Relaxed surfaces of AgCuSnTe3 (P21/m)

Miller indices refer to the conventional cell with roughly a = 8.4 Å, b = 4.4 Å, c = 8.8 Å, beta = 91.2°. A slab's termination, or an adsorbate's site, needn't be the most stable one. Unless it was free, the lattice is the bulk crystal's, which may come from another functional.

A (001) slab with N added as an adsorbate (4 Ag, 4 Cu, 1 N, 4 Sn and 12 Te atoms), relaxed in RPBE with the first 12 atoms held:
25
Lattice="-8.9792 0 0 -4.4896 -8.627 0 0 0 20.3457" pbc="T T F"
Te -7.857 -2.879 5.973
Te -3.367 -2.879 5.973
Te -12.346 -7.44 6.072
Te -7.857 -7.44 6.072
Ag -5.612 -0.709 6.344
Ag -1.122 -0.709 6.344
Sn -10.102 -4.966 6.393
Sn -5.612 -4.966 6.393
Cu -7.857 -3.623 8.561
Cu -3.367 -3.623 8.561
Te -7.857 -6.454 8.753
Te -3.367 -6.454 8.753
Cu -10.102 -5.076 9.207
Te -5.612 -2.221 9.217
Cu -5.612 -4.976 9.301
Te -10.102 -2.359 9.454
Te -10.102 -5.777 11.833
Te -5.612 -5.767 11.819
Te -5.612 -0.974 11.823
Ag -12.416 -7.684 11.953
Ag -7.787 -7.684 11.953
Sn -8.429 -3.183 11.971
Sn -2.795 -3.183 11.971
N -10.102 -2.28 13.071
Te -1.122 -0.276 13.368

A (001) slab with N added as an adsorbate (4 Ag, 4 Cu, 1 N, 4 Sn and 12 Te atoms), relaxed in RPBE with the first 12 atoms held:
25
Lattice="-8.9792 0 0 -4.4896 -8.627 0 0 0 20.3457" pbc="T T F"
Te -7.857 -2.879 5.973
Te -3.367 -2.879 5.973
Te -12.346 -7.44 6.072
Te -7.857 -7.44 6.072
Ag -5.612 -0.709 6.344
Ag -1.122 -0.709 6.344
Sn -10.102 -4.966 6.393
Sn -5.612 -4.966 6.393
Cu -7.857 -3.623 8.561
Cu -3.367 -3.623 8.561
Te -7.857 -6.454 8.753
Te -3.367 -6.454 8.753
Te -5.609 -2.103 9.039
Te -10.103 -2.23 9.12
Cu -10.101 -4.98 9.25
Cu -5.616 -5.131 9.266
N -5.654 -4.796 11.298
Sn -7.532 -3.62 11.472
Sn -3.778 -3.637 11.495
Te -1.094 -0.657 11.575
Te -5.602 -1.017 11.695
Ag -12.302 -7.565 11.828
Ag -7.857 -7.607 11.803
Te -10.047 -5.744 11.822
Te -5.591 -6.102 12.972

A (001) slab (2 Ag, 2 Cu, 2 Sn and 6 Te atoms), relaxed in r2SCAN:
12
Lattice="4.2868 0 0 0 8.4179 0 0 0 20.4758" pbc="T T F"
Te 1.072 5.628 7.324
Te 1.072 1.18 7.382
Ag 3.215 7.711 7.727
Sn 3.215 3.567 7.753
Cu 1.072 4.938 9.934
Te 1.072 2.018 10.074
Te 3.215 6.4 10.402
Cu 3.215 3.48 10.542
Ag 1.072 0.707 12.749
Sn 1.072 4.851 12.723
Te 3.215 7.238 13.094
Te 3.215 2.789 13.152

A (001) slab with O added as an adsorbate (4 Ag, 4 Cu, 1 O, 4 Sn and 12 Te atoms), relaxed in r2SCAN with the first 12 atoms held:
25
Lattice="-8.5736 0 0 -4.2868 -8.4179 0 0 0 20.4758" pbc="T T F"
Te -11.789 -7.238 6.132
Te -7.502 -7.238 6.132
Te -7.502 -2.789 6.074
Te -3.215 -2.789 6.074
Sn -9.645 -4.851 6.503
Sn -5.358 -4.851 6.503
Ag -5.358 -0.707 6.477
Ag -1.072 -0.707 6.477
Cu -7.502 -3.48 8.684
Cu -3.215 -3.48 8.684
Te -5.358 -2.018 9.152
Te -1.072 -2.018 9.152
Te -11.765 -6.298 8.858
Te -7.525 -6.298 8.858
Cu -5.358 -4.85 9.213
Cu -9.645 -4.78 9.311
Ag -11.729 -7.296 11.698
Ag -7.561 -7.296 11.698
Sn -7.071 -2.939 11.681
Sn -3.646 -2.939 11.681
Te -1.072 -0.8 11.695
Te -5.358 -5.412 11.826
Te -9.645 -5.234 11.889
O -5.358 -2.123 12.774
Te -5.358 -0.064 12.986

A (001) slab with O added as an adsorbate (4 Ag, 4 Cu, 1 O, 4 Sn and 12 Te atoms), relaxed in r2SCAN with the first 12 atoms held:
25
Lattice="-8.5736 0 0 -4.2868 -8.4179 0 0 0 20.4758" pbc="T T F"
Te -11.789 -7.238 6.132
Te -7.502 -7.238 6.132
Te -7.502 -2.789 6.074
Te -3.215 -2.789 6.074
Sn -9.645 -4.851 6.503
Sn -5.358 -4.851 6.503
Ag -5.358 -0.707 6.477
Ag -1.072 -0.707 6.477
Cu -7.502 -3.48 8.684
Cu -3.215 -3.48 8.684
Te -5.358 -2.018 9.152
Te -1.072 -2.018 9.152
Te -11.763 -6.317 8.873
Te -7.435 -6.33 8.877
Cu -9.612 -4.876 9.245
Cu -5.321 -4.81 9.282
Sn -7.656 -3.102 11.519
Sn -2.796 -2.587 11.648
Te -5.298 -0.757 11.725
Ag -7.426 -7.301 11.779
Te -5.414 -5.419 11.84
Ag -11.842 -7.229 11.903
Te -9.716 -5.256 11.889
O -2.015 -0.906 12.652
Te -8.718 -0.898 13.282

A (001) slab (4 Ag, 4 Cu, 4 Sn and 12 Te atoms), relaxed in r2SCAN with the first 12 atoms held:
24
Lattice="-8.5736 0 0 -4.2868 -8.4179 0 0 0 20.4758" pbc="T T F"
Te -11.789 -7.238 6.132
Te -7.502 -7.238 6.132
Te -7.502 -2.789 6.074
Te -3.215 -2.789 6.074
Sn -9.645 -4.851 6.503
Sn -5.358 -4.851 6.503
Ag -5.358 -0.707 6.477
Ag -1.072 -0.707 6.477
Cu -7.502 -3.48 8.684
Cu -3.215 -3.48 8.684
Te -5.358 -2.018 9.152
Te -1.072 -2.018 9.152
Te -11.76 -6.312 8.879
Te -7.53 -6.312 8.879
Cu -5.358 -4.883 9.228
Cu -9.645 -4.777 9.281
Ag -11.541 -7.467 11.733
Ag -7.75 -7.467 11.733
Sn -7.106 -2.836 11.658
Sn -3.611 -2.836 11.658
Te -1.072 -0.695 11.676
Te -9.645 -5.384 11.809
Te -5.358 -5.245 11.854
Te -5.358 -0.871 13.078

A (001) slab with OH added as an adsorbate (4 Ag, 4 Cu, 1 H, 1 O, 4 Sn and 12 Te atoms), relaxed in r2SCAN with the first 12 atoms held:
26
Lattice="-8.5736 0 0 -4.2868 -8.4179 0 0 0 20.4758" pbc="T T F"
Te -11.789 -7.238 6.132
Te -7.502 -7.238 6.132
Te -7.502 -2.789 6.074
Te -3.215 -2.789 6.074
Sn -9.645 -4.851 6.503
Sn -5.358 -4.851 6.503
Ag -5.358 -0.707 6.477
Ag -1.072 -0.707 6.477
Cu -7.502 -3.48 8.684
Cu -3.215 -3.48 8.684
Te -5.358 -2.018 9.152
Te -1.072 -2.018 9.152
Te -7.502 -6.365 8.827
Te -11.789 -6.32 8.845
Cu -9.64 -4.865 9.275
Cu -5.364 -4.865 9.275
Sn -7.502 -3.483 11.522
Ag -11.789 -7.607 11.558
Ag -7.502 -7.591 11.594
Te -9.642 -5.577 11.845
Te -5.362 -5.577 11.845
Te -5.362 -1.09 11.815
Te -1.068 -1.09 11.815
Sn -3.215 -3.408 12.316
O -3.215 -3.246 14.313
H -3.215 -4.081 14.791

A (001) slab with OH added as an adsorbate (4 Ag, 4 Cu, 1 H, 1 O, 4 Sn and 12 Te atoms), relaxed in r2SCAN with the first 12 atoms held:
26
Lattice="-8.5736 0 0 -4.2868 -8.4179 0 0 0 20.4758" pbc="T T F"
Te -11.789 -7.238 6.132
Te -7.502 -7.238 6.132
Te -7.502 -2.789 6.074
Te -3.215 -2.789 6.074
Sn -9.645 -4.851 6.503
Sn -5.358 -4.851 6.503
Ag -5.358 -0.707 6.477
Ag -1.072 -0.707 6.477
Cu -7.502 -3.48 8.684
Cu -3.215 -3.48 8.684
Te -5.358 -2.018 9.152
Te -1.072 -2.018 9.152
Te -7.514 -6.289 8.871
Te -3.235 -6.279 8.894
Cu -5.394 -4.799 9.247
Cu -9.664 -4.788 9.274
Sn -4.13 -2.562 11.749
Te -1.397 -0.802 11.733
Ag -8.003 -7.49 11.762
Te -9.803 -5.353 11.821
Ag -12.031 -7.284 11.858
Te -5.564 -5.233 11.861
Sn -7.822 -3.195 12.644
Te -6.003 -0.75 13.074
O -8.136 -3.499 14.581
H -7.63 -2.894 15.133

A (001) slab (4 Ag, 4 Cu, 4 Sn and 12 Te atoms), relaxed in r2SCAN with the first 12 atoms held:
24
Lattice="-8.5736 0 0 -4.2868 -8.4179 0 0 0 20.4758" pbc="T T F"
Te -11.789 -7.238 6.132
Te -7.502 -7.238 6.132
Te -7.502 -2.789 6.074
Te -3.215 -2.789 6.074
Sn -9.645 -4.851 6.503
Sn -5.358 -4.851 6.503
Ag -5.358 -0.707 6.477
Ag -1.072 -0.707 6.477
Cu -7.502 -3.48 8.684
Cu -3.215 -3.48 8.684
Te -5.358 -2.018 9.152
Te -1.072 -2.018 9.152
Te -7.555 -6.309 8.856
Te -3.235 -6.328 8.883
Cu -5.365 -4.86 9.237
Cu -9.681 -4.808 9.295
Ag -7.428 -7.298 11.646
Sn -7.42 -3.274 11.704
Te -1.151 -0.797 11.739
Ag -11.594 -7.617 11.774
Te -9.585 -5.615 11.817
Sn -4.015 -2.402 11.803
Te -5.154 -5.184 11.875
Te -6.116 -1.211 13.376

A (001) slab with O2H added as an adsorbate (4 Ag, 4 Cu, 1 H, 2 O, 4 Sn and 12 Te atoms), relaxed in r2SCAN with the first 12 atoms held:
27
Lattice="-8.5736 0 0 -4.2868 -8.4179 0 0 0 20.4758" pbc="T T F"
Te -11.789 -7.238 6.132
Te -7.502 -7.238 6.132
Te -7.502 -2.789 6.074
Te -3.215 -2.789 6.074
Sn -9.645 -4.851 6.503
Sn -5.358 -4.851 6.503
Ag -5.358 -0.707 6.477
Ag -1.072 -0.707 6.477
Cu -7.502 -3.48 8.684
Cu -3.215 -3.48 8.684
Te -5.358 -2.018 9.152
Te -1.072 -2.018 9.152
Te -11.779 -6.366 8.829
Te -7.497 -6.321 8.844
Cu -9.646 -4.865 9.278
Cu -5.348 -4.87 9.275
Sn -3.22 -3.493 11.521
Ag -11.789 -7.592 11.602
Ag -7.509 -7.612 11.558
Te -9.654 -5.584 11.846
Te -5.372 -5.572 11.848
Te -5.361 -1.102 11.818
Te -1.075 -1.086 11.816
Sn -7.483 -3.404 12.256
O -7.376 -3.392 14.309
O -7.466 -1.963 14.632
H -8.147 -1.993 15.315

A (001) slab with O2H added as an adsorbate (4 Ag, 4 Cu, 1 H, 2 O, 4 Sn and 12 Te atoms), relaxed in r2SCAN with the first 12 atoms held:
27
Lattice="-8.5736 0 0 -4.2868 -8.4179 0 0 0 20.4758" pbc="T T F"
Te -11.789 -7.238 6.132
Te -7.502 -7.238 6.132
Te -7.502 -2.789 6.074
Te -3.215 -2.789 6.074
Sn -9.645 -4.851 6.503
Sn -5.358 -4.851 6.503
Ag -5.358 -0.707 6.477
Ag -1.072 -0.707 6.477
Cu -7.502 -3.48 8.684
Cu -3.215 -3.48 8.684
Te -5.358 -2.018 9.152
Te -1.072 -2.018 9.152
Te -11.803 -6.384 8.847
Te -7.513 -6.356 8.83
Cu -9.66 -4.89 9.254
Cu -5.356 -4.882 9.25
Sn -7.562 -3.293 11.524
Sn -3.067 -3.318 11.511
Ag -7.397 -7.514 11.623
Ag -11.735 -7.452 11.76
Te -5.332 -5.447 11.843
Te -5.296 -0.991 11.78
Te -9.584 -5.49 11.876
Te -0.998 -0.973 12.144
O -0.802 -0.368 14.159
O -12.499 -7.921 14.276
H -4.356 -7.072 14.459

A (001) slab with O2H added as an adsorbate (4 Ag, 4 Cu, 1 H, 2 O, 4 Sn and 12 Te atoms), relaxed in r2SCAN with the first 12 atoms held:
27
Lattice="-8.5736 0 0 -4.2868 -8.4179 0 0 0 20.4758" pbc="T T F"
Te -11.789 -7.238 6.132
Te -7.502 -7.238 6.132
Te -7.502 -2.789 6.074
Te -3.215 -2.789 6.074
Sn -9.645 -4.851 6.503
Sn -5.358 -4.851 6.503
Ag -5.358 -0.707 6.477
Ag -1.072 -0.707 6.477
Cu -7.502 -3.48 8.684
Cu -3.215 -3.48 8.684
Te -5.358 -2.018 9.152
Te -1.072 -2.018 9.152
Te -7.512 -6.29 8.869
Te -3.23 -6.279 8.892
Cu -5.393 -4.8 9.238
Cu -9.661 -4.784 9.275
Te -1.441 -0.806 11.73
Ag -8.05 -7.514 11.751
Ag -12.043 -7.331 11.804
Te -9.828 -5.36 11.822
Te -5.576 -5.233 11.84
Sn -4.149 -2.551 11.763
Sn -7.762 -3.265 12.584
Te -6.031 -0.745 13.076
O -7.952 -3.766 14.553
O -6.614 -3.609 15.099
H -6.738 -2.836 15.667

A (001) slab with H added as an adsorbate (4 Ag, 4 Cu, 1 H, 4 Sn and 12 Te atoms), relaxed in r2SCAN with the first 12 atoms held:
25
Lattice="-8.5736 0 0 -4.2868 -8.4179 0 0 0 20.4758" pbc="T T F"
Te -11.789 -7.238 6.132
Te -7.502 -7.238 6.132
Te -7.502 -2.789 6.074
Te -3.215 -2.789 6.074
Sn -9.645 -4.851 6.503
Sn -5.358 -4.851 6.503
Ag -5.358 -0.707 6.477
Ag -1.072 -0.707 6.477
Cu -7.502 -3.48 8.684
Cu -3.215 -3.48 8.684
Te -5.358 -2.018 9.152
Te -1.072 -2.018 9.152
Te -11.784 -6.343 8.852
Te -7.507 -6.343 8.852
Cu -9.645 -4.86 9.247
Cu -5.358 -4.857 9.241
Sn -7.629 -3.134 11.509
Sn -3.088 -3.134 11.509
Te -5.358 -0.842 11.721
Ag -11.859 -7.336 11.794
Ag -7.432 -7.336 11.794
Te -9.645 -5.385 11.885
Te -5.358 -5.201 11.856
Te -1.072 -0.645 12.698
H -1.072 -0.116 14.291

A (001) slab with H added as an adsorbate (4 Ag, 4 Cu, 1 H, 4 Sn and 12 Te atoms), relaxed in r2SCAN with the first 12 atoms held:
25
Lattice="-8.5736 0 0 -4.2868 -8.4179 0 0 0 20.4758" pbc="T T F"
Te -11.789 -7.238 6.132
Te -7.502 -7.238 6.132
Te -7.502 -2.789 6.074
Te -3.215 -2.789 6.074
Sn -9.645 -4.851 6.503
Sn -5.358 -4.851 6.503
Ag -5.358 -0.707 6.477
Ag -1.072 -0.707 6.477
Cu -7.502 -3.48 8.684
Cu -3.215 -3.48 8.684
Te -5.358 -2.018 9.152
Te -1.072 -2.018 9.152
Te -3.274 -6.333 8.823
Te -7.536 -6.326 8.881
Cu -9.652 -4.844 9.256
Cu -5.386 -4.815 9.301
Sn -3.154 -3.501 11.468
Ag -11.518 -7.389 11.587
Te -5.198 -0.794 11.725
Ag -7.121 -7.716 11.82
Te -5.124 -5.726 11.809
Sn -8.281 -2.349 11.805
Te -9.32 -5.126 11.894
Te -1.604 -1.051 13.714
H -0.318 -0.06 14.109

A (001) slab with H added as an adsorbate (4 Ag, 4 Cu, 1 H, 4 Sn and 12 Te atoms), relaxed in r2SCAN with the first 12 atoms held:
25
Lattice="-8.5736 0 0 -4.2868 -8.4179 0 0 0 20.4758" pbc="T T F"
Te -11.789 -7.238 6.132
Te -7.502 -7.238 6.132
Te -7.502 -2.789 6.074
Te -3.215 -2.789 6.074
Sn -9.645 -4.851 6.503
Sn -5.358 -4.851 6.503
Ag -5.358 -0.707 6.477
Ag -1.072 -0.707 6.477
Cu -7.502 -3.48 8.684
Cu -3.215 -3.48 8.684
Te -5.358 -2.018 9.152
Te -1.072 -2.018 9.152
Te -7.502 -6.361 8.831
Te -11.789 -6.324 8.848
Cu -9.643 -4.862 9.273
Cu -5.361 -4.862 9.273
Sn -7.502 -3.489 11.513
Ag -11.789 -7.631 11.561
Ag -7.502 -7.568 11.608
Te -9.669 -5.555 11.846
Te -5.335 -5.555 11.846
Te -5.334 -1.109 11.831
Te -1.096 -1.109 11.831
Sn -3.215 -3.402 12.324
H -3.215 -3.364 14.095

A (001) slab (4 Ag, 4 Cu, 4 Sn and 12 Te atoms), relaxed in r2SCAN with the first 12 atoms held:
24
Lattice="-8.5736 0 0 -4.2868 -8.4179 0 0 0 20.4758" pbc="T T F"
Te -11.789 -7.238 6.132
Te -7.502 -7.238 6.132
Te -7.502 -2.789 6.074
Te -3.215 -2.789 6.074
Sn -9.645 -4.851 6.503
Sn -5.358 -4.851 6.503
Ag -5.358 -0.707 6.477
Ag -1.072 -0.707 6.477
Cu -7.502 -3.48 8.684
Cu -3.215 -3.48 8.684
Te -5.358 -2.018 9.152
Te -1.072 -2.018 9.152
Te -11.789 -6.4 8.825
Te -7.502 -6.406 8.827
Cu -9.642 -4.936 9.285
Cu -5.362 -4.936 9.285
Ag -11.788 -7.699 11.503
Ag -7.502 -7.706 11.503
Sn -7.502 -3.557 11.477
Sn -3.215 -3.559 11.478
Te -9.644 -5.627 11.896
Te -5.359 -5.627 11.896
Te -5.36 -1.175 11.853
Te -1.07 -1.175 11.852

A (001) slab with CO added as an adsorbate (4 Ag, 1 C, 4 Cu, 1 O, 4 Sn and 12 Te atoms), relaxed in r2SCAN with the first 12 atoms held:
26
Lattice="-8.5736 0 0 -4.2868 -8.4179 0 0 0 20.4758" pbc="T T F"
Te -11.789 -7.238 6.132
Te -7.502 -7.238 6.132
Te -7.502 -2.789 6.074
Te -3.215 -2.789 6.074
Sn -9.645 -4.851 6.503
Sn -5.358 -4.851 6.503
Ag -5.358 -0.707 6.477
Ag -1.072 -0.707 6.477
Cu -7.502 -3.48 8.684
Cu -3.215 -3.48 8.684
Te -5.358 -2.018 9.152
Te -1.072 -2.018 9.152
Te -7.476 -6.311 8.875
Te -3.248 -6.314 8.875
Cu -9.648 -4.885 9.229
Cu -5.36 -4.774 9.285
Ag -12.045 -7.481 11.738
Ag -7.265 -7.458 11.74
Sn -2.835 -2.854 11.657
Sn -7.913 -2.823 11.66
Te -5.363 -0.693 11.679
Te -5.351 -5.39 11.812
Te -9.637 -5.25 11.855
Te -1.1 -0.881 13.087
O -3.508 -6.297 17.788
C -11.439 -6.759 18.589

A (001) slab with S added as an adsorbate (4 Ag, 4 Cu, 1 S, 4 Sn and 12 Te atoms), relaxed in r2SCAN with the first 12 atoms held:
25
Lattice="-8.5736 0 0 -4.2868 -8.4179 0 0 0 20.4758" pbc="T T F"
Te -11.789 -7.238 6.132
Te -7.502 -7.238 6.132
Te -7.502 -2.789 6.074
Te -3.215 -2.789 6.074
Sn -9.645 -4.851 6.503
Sn -5.358 -4.851 6.503
Ag -5.358 -0.707 6.477
Ag -1.072 -0.707 6.477
Cu -7.502 -3.48 8.684
Cu -3.215 -3.48 8.684
Te -5.358 -2.018 9.152
Te -1.072 -2.018 9.152
Te -11.778 -6.311 8.861
Te -7.513 -6.311 8.861
Cu -5.358 -4.837 9.193
Cu -9.645 -4.793 9.279
Ag -11.759 -7.34 11.7
Ag -7.531 -7.34 11.7
Sn -7.169 -3.015 11.692
Sn -3.548 -3.015 11.692
Te -1.072 -0.877 11.737
Te -5.358 -5.436 11.788
Te -9.645 -5.062 11.895
Te -9.645 -8.171 13.19
S -5.358 -2.206 13.509

A (001) slab with S added as an adsorbate (4 Ag, 4 Cu, 1 S, 4 Sn and 12 Te atoms), relaxed in r2SCAN with the first 12 atoms held:
25
Lattice="-8.5736 0 0 -4.2868 -8.4179 0 0 0 20.4758" pbc="T T F"
Te -11.789 -7.238 6.132
Te -7.502 -7.238 6.132
Te -7.502 -2.789 6.074
Te -3.215 -2.789 6.074
Sn -9.645 -4.851 6.503
Sn -5.358 -4.851 6.503
Ag -5.358 -0.707 6.477
Ag -1.072 -0.707 6.477
Cu -7.502 -3.48 8.684
Cu -3.215 -3.48 8.684
Te -5.358 -2.018 9.152
Te -1.072 -2.018 9.152
Te -7.536 -6.314 8.863
Te -3.248 -6.268 8.854
Cu -9.656 -4.807 9.243
Cu -5.4 -4.814 9.322
Ag -11.811 -7.317 11.644
Sn -8.479 -2.411 11.797
Te -5.664 -0.936 11.807
Te -5.406 -5.677 11.875
Te -9.558 -5.222 11.87
Ag -7.716 -7.483 12.017
Sn -3.453 -3.391 12.171
Te -1.759 -0.796 13.529
S -2.987 -2.621 14.526

A (001) slab with S added as an adsorbate (4 Ag, 4 Cu, 1 S, 4 Sn and 12 Te atoms), relaxed in r2SCAN with the first 12 atoms held:
25
Lattice="-8.5736 0 0 -4.2868 -8.4179 0 0 0 20.4758" pbc="T T F"
Te -11.789 -7.238 6.132
Te -7.502 -7.238 6.132
Te -7.502 -2.789 6.074
Te -3.215 -2.789 6.074
Sn -9.645 -4.851 6.503
Sn -5.358 -4.851 6.503
Ag -5.358 -0.707 6.477
Ag -1.072 -0.707 6.477
Cu -7.502 -3.48 8.684
Cu -3.215 -3.48 8.684
Te -5.358 -2.018 9.152
Te -1.072 -2.018 9.152
Te -11.789 -6.319 8.849
Te -7.502 -6.335 8.865
Cu -9.657 -4.841 9.278
Cu -5.347 -4.841 9.278
Sn -7.502 -3.46 11.545
Ag -11.789 -7.673 11.577
Ag -7.502 -7.496 11.622
Te -9.7 -5.495 11.844
Te -5.304 -5.495 11.844
Te -5.288 -1.115 11.811
Te -1.142 -1.115 11.811
Sn -3.215 -3.459 12.848
S -3.215 -3.124 15.075
